Computed properties of Y3CuIn2Al3 (P-62m)

Y3CuIn2Al3 was derived from Y3CuGa2Al3 (P-62m; itself a constructed crystal) by replacing Ga by In.

Structure relaxed by r2SCAN in our DFT code. Relaxed separately: PBEsol (our DFT code), the machine-learned potential PET-OMAD-S and SCAN (GPAW).

Computing times, on virtual CPUs of a shared AMD EPYC server
Method | k-points | One run
r2SCAN (our DFT code) | 5×5×7 | 51 s on 1 CPU
PBEsol (our DFT code) | 5×5×7 | 25 s on 1 CPU
MS0 (VASP) | 5×5×7 | not given
SCAN (GPAW) | 5×5×7 | not given
HSE06 (our DFT code) | 5×5×7 | 81 s on 4 CPUs
PET-OMAD-S | n/a | under 1 s on 1 CPU
One run is the wall time to compute the 9-atom cell from scratch, at fixed geometry with those k-points, plus any analysis of its bands, orbitals and charges, which differs between methods.

The resistivity is only the part that phonons cause in a perfect, ordered crystal, by the Boltzmann equation with harmonic phonons and no thermal expansion. In tests, half of 74 compounds measured 1.1 to 2 times r2SCAN's value, or 1.2 to 2.1 times PBEsol's, in part from their defects. A quarter measured more, carbides often several times as much, and a few about a third less than was computed. The mean over directions is the inverse of the mean conductivity, and is near a polycrystal's value. The density of states is a broadened average over interpolated bands, and can be 20% or more from the value at the Fermi level itself.

Property | r2SCAN | PBEsol | PET-OMAD-S | SCAN
Formation energy (eV/atom) | −0.554 | −0.504 | −0.508 | −0.617
Volume per atom (Å³) | 21.73 | 21.17 | 21.10 | 21.49
Resistivity from phonons at 300 K (mean over directions), in μΩ cm | 36.4 | 37.9 | n/a | n/a
Bulk modulus (GPa) | n/a | 79 | 73 | n/a
Density of states at E_F (states/eV per atom) | 0.43 | 0.47 | n/a | 0.44
Shear modulus (GPa) | n/a | 46 | 43 | n/a

It has no band gap in r2SCAN. It has none in HSE06 either.

At 0 K, r2SCAN finds no imaginary vibration in a supercell of 108 atoms.

Hexagonal, P-62m (No. 189), with a = 7.206 Å, c = 4.349 Å
Al 3g (0, 0.7749, 1/2)
Cu 1a (0, 0, 0)
In 2d (1/3, 2/3, 1/2)
Y 3f (0, 0.3962, 0)